Relaxed structures from a DFT study of the surface groups on α-quartz SiO2(0001) with 9.7 geminal silanols per nm²

They can include metastable forms, forms that only their symmetry keeps from distorting, and reference structures, such as a clean host or a free molecule. Many lattices were held, and may come from another functional. Learned potentials proposed many of the starting structures, and made any amorphous part.

A slab (28 H, 84 O and 35 Si atoms), relaxed in r2SCAN+rVV10 with the first 56 atoms held:
147
Lattice="12.8784 0 0 -6.4392 11.153 0 0 0 19" pbc="T T F"
O 4.898 0.035 4.75
H 0.004 0.703 4.759
O 0.299 1.628 4.75
H 8.283 2.296 4.759
O 8.578 3.221 4.75
H 3.683 3.89 4.759
O 3.978 4.815 4.75
H -0.916 5.483 4.759
O -0.621 6.408 4.75
H 7.363 7.076 4.759
O 7.658 8.001 4.75
H 2.764 8.669 4.759
O 3.058 9.595 4.75
H -1.836 10.263 4.759
H 6.634 0.006 4.942
H 2.035 1.599 4.942
H 10.314 3.192 4.942
H 5.714 4.786 4.942
H 1.115 6.379 4.942
H -3.485 7.972 4.942
H 4.794 9.565 4.942
O 7.541 0.274 5.191
O 2.942 1.867 5.191
O -1.658 3.46 5.191
O 6.621 5.053 5.191
O 2.022 6.647 5.191
O -2.578 8.24 5.191
O 5.701 9.833 5.191
Si 4.106 0.968 5.848
Si -0.493 2.562 5.848
Si 7.786 4.155 5.848
Si 3.187 5.748 5.848
Si -1.413 7.341 5.848
Si 6.866 8.935 5.848
Si 2.267 10.528 5.848
O 9.677 0.513 6.447
O 5.077 2.107 6.447
O 0.478 3.7 6.447
O 8.757 5.293 6.447
O 4.157 6.887 6.447
O -0.442 8.48 6.447
O -5.042 10.073 6.447
O -0.869 1.538 7.041
O 7.41 3.131 7.041
O 2.81 4.724 7.041
O -1.789 6.317 7.041
O 6.49 7.911 7.041
O 1.891 9.504 7.041
O -2.709 11.097 7.041
Si 10.744 0.739 7.64
Si 6.144 2.333 7.64
Si 1.545 3.926 7.64
Si -3.054 5.519 7.64
Si 5.224 7.113 7.64
Si 0.625 8.706 7.64
Si -3.974 10.299 7.64
O 6.618 0.912 8.233
O 2.019 2.505 8.233
O 10.298 4.099 8.233
O 5.698 5.692 8.233
O 1.099 7.285 8.233
O -3.501 8.878 8.233
O 4.778 10.472 8.233
O 10.066 1.573 8.847
O 5.466 3.166 8.847
O 0.867 4.76 8.847
O 9.146 6.353 8.847
O 4.546 7.946 8.847
O -0.052 9.54 8.847
O -4.652 11.133 8.847
Si 1.75 1.476 9.449
Si 10.029 3.069 9.45
Si 5.429 4.662 9.449
Si 0.83 6.255 9.45
Si -3.77 7.848 9.449
Si 4.509 9.442 9.449
Si -0.09 11.035 9.449
O 4.897 0.09 10.127
O 0.298 1.683 10.127
O 8.577 3.276 10.128
O 3.977 4.869 10.127
O -0.622 6.463 10.127
O 7.656 8.056 10.127
O 3.057 9.649 10.127
O 7.493 0.123 10.567
O 2.895 1.716 10.566
O -1.705 3.309 10.567
O 6.574 4.902 10.567
O 1.974 6.495 10.567
O -2.626 8.089 10.567
O 5.653 9.681 10.567
Si 4.192 1.035 11.235
Si -0.407 2.628 11.235
Si 7.872 4.222 11.235
Si 3.272 5.814 11.235
Si -1.328 7.408 11.235
Si 6.951 9.001 11.234
Si 2.352 10.595 11.235
O 9.863 0.537 11.736
O 5.264 2.131 11.736
O 0.664 3.725 11.736
O 8.943 5.318 11.736
O 4.343 6.91 11.736
O -0.257 8.505 11.736
O -4.856 10.098 11.734
O 3.742 0.21 12.55
O -0.857 1.803 12.551
O 7.421 3.397 12.552
O 2.822 4.99 12.552
O -1.778 6.583 12.551
O 6.502 8.176 12.551
O 1.901 9.77 12.551
Si 10.771 0.895 13.033
Si 6.171 2.49 13.033
Si 1.571 4.082 13.033
Si -3.028 5.676 13.033
Si 5.251 7.269 13.033
Si 0.651 8.863 13.033
Si -3.949 10.456 13.032
O 6.912 1.24 13.748
O 2.312 2.833 13.747
O -2.287 4.426 13.746
O 5.991 6.019 13.747
O 1.392 7.613 13.746
O -3.209 9.206 13.746
O 5.073 10.799 13.746
H 6.502 0.37 13.931
H 1.902 1.963 13.933
H 10.182 3.556 13.932
H 5.581 5.15 13.933
H 0.982 6.743 13.932
H -3.618 8.335 13.929
H 4.662 9.93 13.936
H 0.609 0.006 14.029
O 1.564 0.202 14.037
H 8.889 1.596 14.032
O 9.844 1.793 14.039
H 4.288 3.192 14.03
O 5.243 3.388 14.039
H -0.31 4.782 14.032
O 0.644 4.98 14.039
H 7.969 6.376 14.031
O 8.923 6.574 14.039
H 3.37 7.97 14.032
O 4.324 8.169 14.038
H -1.231 9.565 14.029
O -0.276 9.761 14.039

A slab (28 H, 84 O and 35 Si atoms), relaxed in rev-vdW-DF2 with the first 56 atoms held:
147
Lattice="12.8784 0 0 -6.4392 11.153 0 0 0 19" pbc="T T F"
O 4.898 0.035 4.75
H 0.004 0.703 4.759
O 0.299 1.628 4.75
H 8.283 2.296 4.759
O 8.578 3.221 4.75
H 3.683 3.89 4.759
O 3.978 4.815 4.75
H -0.916 5.483 4.759
O -0.621 6.408 4.75
H 7.363 7.076 4.759
O 7.658 8.001 4.75
H 2.764 8.669 4.759
O 3.058 9.595 4.75
H -1.836 10.263 4.759
H 6.634 0.006 4.942
H 2.035 1.599 4.942
H 10.314 3.192 4.942
H 5.714 4.786 4.942
H 1.115 6.379 4.942
H -3.485 7.972 4.942
H 4.794 9.565 4.942
O 7.541 0.274 5.191
O 2.942 1.867 5.191
O -1.658 3.46 5.191
O 6.621 5.053 5.191
O 2.022 6.647 5.191
O -2.578 8.24 5.191
O 5.701 9.833 5.191
Si 4.106 0.968 5.848
Si -0.493 2.562 5.848
Si 7.786 4.155 5.848
Si 3.187 5.748 5.848
Si -1.413 7.341 5.848
Si 6.866 8.935 5.848
Si 2.267 10.528 5.848
O 9.677 0.513 6.447
O 5.077 2.107 6.447
O 0.478 3.7 6.447
O 8.757 5.293 6.447
O 4.157 6.887 6.447
O -0.442 8.48 6.447
O -5.042 10.073 6.447
O -0.869 1.538 7.041
O 7.41 3.131 7.041
O 2.81 4.724 7.041
O -1.789 6.317 7.041
O 6.49 7.911 7.041
O 1.891 9.504 7.041
O -2.709 11.097 7.041
Si 10.744 0.739 7.64
Si 6.144 2.333 7.64
Si 1.545 3.926 7.64
Si -3.054 5.519 7.64
Si 5.224 7.113 7.64
Si 0.625 8.706 7.64
Si -3.974 10.299 7.64
O 6.628 0.9 8.235
O 2.03 2.494 8.235
O 10.308 4.087 8.235
O 5.708 5.68 8.235
O 1.109 7.274 8.235
O -3.49 8.867 8.235
O 4.789 10.46 8.235
O 10.06 1.56 8.87
O 5.46 3.153 8.871
O 0.861 4.746 8.871
O 9.139 6.339 8.87
O 4.54 7.933 8.87
O -0.059 9.526 8.871
O -4.658 11.119 8.87
Si 1.744 1.475 9.473
Si 10.022 3.068 9.473
Si 5.422 4.661 9.473
Si 0.823 6.255 9.473
Si -3.777 7.848 9.473
Si 4.503 9.441 9.473
Si -0.097 11.034 9.473
O 4.874 0.087 10.147
O 0.275 1.681 10.146
O 8.554 3.274 10.147
O 3.954 4.867 10.148
O -0.645 6.461 10.147
O 7.633 8.054 10.147
O 3.034 9.647 10.147
O 7.477 0.14 10.615
O 2.878 1.732 10.615
O -1.722 3.326 10.614
O 6.557 4.919 10.615
O 1.958 6.513 10.615
O -2.642 8.105 10.615
O 5.637 9.699 10.615
Si 4.187 1.039 11.278
Si -0.413 2.634 11.277
Si 7.866 4.226 11.278
Si 3.267 5.82 11.278
Si -1.333 7.413 11.278
Si 6.946 9.007 11.278
Si 2.347 10.6 11.278
O 9.872 0.547 11.777
O 5.273 2.139 11.777
O 0.673 3.734 11.777
O 8.951 5.327 11.777
O 4.353 6.92 11.778
O -0.248 8.513 11.777
O -4.846 10.107 11.778
O 3.75 0.219 12.617
O -0.849 1.813 12.616
O 7.43 3.406 12.616
O 2.83 5 12.617
O -1.769 6.593 12.617
O 6.51 8.187 12.617
O 1.91 9.78 12.617
Si 10.768 0.898 13.1
Si 6.168 2.491 13.1
Si 1.569 4.084 13.1
Si -3.031 5.678 13.1
Si 5.249 7.272 13.101
Si 0.649 8.864 13.1
Si -3.95 10.457 13.101
O 6.92 1.241 13.831
O 2.321 2.833 13.829
O -2.279 4.427 13.829
O 5.999 6.021 13.831
O 1.4 7.614 13.83
O -3.2 9.207 13.831
O 5.08 10.8 13.829
H 6.503 0.359 14.015
H 1.903 1.952 14.016
H 10.181 3.546 14.016
H 5.582 5.14 14.016
H 0.983 6.732 14.015
H -3.617 8.324 14.014
H 4.662 9.92 14.017
H 0.585 0.002 14.107
O 1.55 0.211 14.111
H 8.864 1.597 14.105
O 9.83 1.803 14.111
H 4.264 3.189 14.107
O 5.23 3.397 14.11
H -0.335 4.783 14.106
O 0.63 4.989 14.112
H 7.943 6.377 14.105
O 8.909 6.582 14.112
H 3.345 7.97 14.107
O 4.31 8.178 14.111
H -1.255 9.563 14.106
O -0.29 9.77 14.112

A slab (28 H, 84 O and 35 Si atoms), relaxed in PBEsol with the first 56 atoms held:
147
Lattice="12.8784 0 0 -6.4392 11.153 0 0 0 19" pbc="T T F"
O 4.898 0.035 4.75
H 0.004 0.703 4.759
O 0.299 1.628 4.75
H 8.283 2.296 4.759
O 8.578 3.221 4.75
H 3.683 3.89 4.759
O 3.978 4.815 4.75
H -0.916 5.483 4.759
O -0.621 6.408 4.75
H 7.363 7.076 4.759
O 7.658 8.001 4.75
H 2.764 8.669 4.759
O 3.058 9.595 4.75
H -1.836 10.263 4.759
H 6.634 0.006 4.942
H 2.035 1.599 4.942
H 10.314 3.192 4.942
H 5.714 4.786 4.942
H 1.115 6.379 4.942
H -3.485 7.972 4.942
H 4.794 9.565 4.942
O 7.541 0.274 5.191
O 2.942 1.867 5.191
O -1.658 3.46 5.191
O 6.621 5.053 5.191
O 2.022 6.647 5.191
O -2.578 8.24 5.191
O 5.701 9.833 5.191
Si 4.106 0.968 5.848
Si -0.493 2.562 5.848
Si 7.786 4.155 5.848
Si 3.187 5.748 5.848
Si -1.413 7.341 5.848
Si 6.866 8.935 5.848
Si 2.267 10.528 5.848
O 9.677 0.513 6.447
O 5.077 2.107 6.447
O 0.478 3.7 6.447
O 8.757 5.293 6.447
O 4.157 6.887 6.447
O -0.442 8.48 6.447
O -5.042 10.073 6.447
O -0.869 1.538 7.041
O 7.41 3.131 7.041
O 2.81 4.724 7.041
O -1.789 6.317 7.041
O 6.49 7.911 7.041
O 1.891 9.504 7.041
O -2.709 11.097 7.041
Si 10.744 0.739 7.64
Si 6.144 2.333 7.64
Si 1.545 3.926 7.64
Si -3.054 5.519 7.64
Si 5.224 7.113 7.64
Si 0.625 8.706 7.64
Si -3.974 10.299 7.64
O 6.623 0.909 8.245
O 2.024 2.502 8.245
O 10.302 4.095 8.245
O 5.704 5.689 8.245
O 1.103 7.282 8.245
O -3.496 8.875 8.245
O 4.783 10.469 8.245
O 10.067 1.569 8.863
O 5.468 3.163 8.862
O 0.867 4.755 8.862
O 9.147 6.349 8.862
O 4.547 7.942 8.862
O -0.052 9.535 8.862
O -4.651 11.129 8.862
Si 1.762 1.476 9.476
Si 10.041 3.069 9.477
Si 5.442 4.662 9.477
Si 0.841 6.255 9.476
Si -3.758 7.849 9.476
Si 4.521 9.442 9.476
Si -0.078 11.035 9.476
O 4.909 0.078 10.176
O 0.31 1.672 10.176
O 8.589 3.265 10.177
O 3.99 4.859 10.176
O -0.61 6.451 10.177
O 7.668 8.044 10.176
O 3.069 9.639 10.176
O 7.511 0.129 10.597
O 2.913 1.723 10.597
O -1.687 3.316 10.597
O 6.592 4.909 10.597
O 1.992 6.502 10.596
O -2.607 8.095 10.597
O 5.671 9.688 10.597
Si 4.204 1.032 11.287
Si -0.396 2.626 11.287
Si 7.883 4.219 11.288
Si 3.284 5.813 11.287
Si -1.316 7.406 11.288
Si 6.963 8.999 11.287
Si 2.363 10.593 11.287
O 9.876 0.54 11.798
O 5.277 2.132 11.798
O 0.677 3.727 11.797
O 8.957 5.319 11.799
O 4.356 6.914 11.798
O -0.242 8.506 11.798
O -4.842 10.099 11.797
O 3.745 0.226 12.621
O -0.854 1.821 12.621
O 7.424 3.413 12.622
O 2.825 5.007 12.621
O -1.775 6.601 12.622
O 6.505 8.193 12.622
O 1.905 9.787 12.622
Si 10.76 0.921 13.114
Si 6.16 2.514 13.115
Si 1.561 4.108 13.114
Si -3.038 5.7 13.116
Si 5.24 7.295 13.115
Si 0.641 8.888 13.115
Si -3.959 10.48 13.114
O 6.894 1.284 13.885
O 2.296 2.876 13.882
O -2.302 4.47 13.884
O 5.974 6.064 13.884
O 1.375 7.657 13.884
O -3.225 9.25 13.884
O 5.055 10.843 13.883
H 6.503 0.373 14.015
H 1.902 1.967 14.016
H 10.184 3.56 14.016
H 5.581 5.154 14.015
H 0.983 6.746 14.014
H -3.616 8.339 14.013
H 4.661 9.934 14.016
H 0.574 0.069 14.081
O 1.542 0.277 14.081
H 8.854 1.662 14.083
O 9.822 1.871 14.082
H 4.253 3.255 14.082
O 5.221 3.464 14.082
H -0.345 4.847 14.085
O 0.623 5.057 14.083
H 7.933 6.442 14.082
O 8.902 6.649 14.084
H 3.334 8.037 14.081
O 4.302 8.244 14.083
H -1.265 9.627 14.083
O -0.298 9.837 14.082
